Relaxed point defects in Ti2GaN (P63/mmc)

Each is one defect in a periodic cell, named by the atoms that it adds and removes. Nearby atoms may have rearranged, and its site needn't be the most stable one. Unless it was free, the lattice is the bulk crystal's, which may come from another functional.

One N vacancy (Ga24N23Ti48, net moment 1.8 μB), relaxed in r2SCAN:
95
Lattice="-8.9937 -5.1925 0 8.9937 -5.1925 0 0 0 13.253" pbc="T T T"
N -1.502 -7.783 0
N 1.502 -7.783 0
N -5.989 -5.193 0
N -2.998 -5.193 0
N 0 -5.193 0
N 2.998 -5.193 0
N 5.989 -5.193 0
N -4.497 -2.596 0
N -1.502 -2.602 0
N 1.502 -2.602 0
N 4.497 -2.596 0
Ti -3 -6.924 1.147
Ti 0 -6.942 1.141
Ti 3 -6.924 1.147
Ti -4.497 -4.325 1.147
Ti -1.497 -4.328 1.147
Ti 1.497 -4.328 1.147
Ti 4.497 -4.325 1.147
Ti -2.982 -1.722 1.141
Ti 2.982 -1.722 1.141
Ti -7.464 -4.31 1.164
Ti 7.464 -4.31 1.164
Ti 0 -1.766 1.164
Ga 0 -8.664 3.318
Ga -4.505 -6.059 3.31
Ga -1.494 -6.065 3.31
Ga 1.494 -6.065 3.31
Ga 4.505 -6.059 3.31
Ga -6.003 -3.466 3.312
Ga -2.995 -3.454 3.31
Ga 0 -3.454 3.312
Ga 2.995 -3.454 3.31
Ga 6.003 -3.466 3.312
Ga -1.49 -0.86 3.318
Ga 1.49 -0.86 3.318
Ti -2.998 -6.923 5.474
Ti 0 -6.922 5.478
Ti 2.998 -6.923 5.474
Ti -7.494 -4.327 5.474
Ti -4.497 -4.327 5.474
Ti -1.499 -4.327 5.474
Ti 1.499 -4.327 5.474
Ti 4.497 -4.327 5.474
Ti 7.494 -4.327 5.474
Ti -2.999 -1.732 5.478
Ti 0 -1.732 5.474
Ti 2.999 -1.732 5.478
N -1.5 -7.788 6.626
N 1.5 -7.788 6.626
N -5.994 -5.193 6.626
N -2.998 -5.193 6.626
N 0 -5.193 6.626
N 2.998 -5.193 6.626
N 5.994 -5.193 6.626
N -4.497 -2.596 6.626
N -1.5 -2.597 6.626
N 1.5 -2.597 6.626
N 4.497 -2.596 6.626
N 0 0 6.626
Ti 0 -8.653 7.779
Ti -4.497 -6.058 7.779
Ti -1.499 -6.058 7.779
Ti 1.499 -6.058 7.779
Ti 4.497 -6.058 7.779
Ti -5.994 -3.461 7.775
Ti -2.998 -3.462 7.779
Ti 0 -3.463 7.775
Ti 2.998 -3.462 7.779
Ti 5.994 -3.461 7.775
Ti -1.5 -0.866 7.779
Ti 1.5 -0.866 7.779
Ga -2.995 -6.931 9.943
Ga 0 -6.931 9.941
Ga 2.995 -6.931 9.943
Ga -7.504 -4.332 9.935
Ga -4.505 -4.326 9.943
Ga -1.494 -4.321 9.943
Ga 1.494 -4.321 9.943
Ga 4.505 -4.326 9.943
Ga 7.504 -4.332 9.935
Ga -2.991 -1.727 9.941
Ga 0 -1.721 9.935
Ga 2.991 -1.727 9.941
Ti 0 -8.619 12.089
Ti -4.497 -6.06 12.106
Ti -1.497 -6.057 12.106
Ti 1.497 -6.057 12.106
Ti 4.497 -6.06 12.106
Ti -6.012 -3.471 12.112
Ti -3 -3.461 12.106
Ti 3 -3.461 12.106
Ti 6.012 -3.471 12.112
Ti 0 -3.443 12.112
Ti -1.529 -0.883 12.089
Ti 1.529 -0.883 12.089
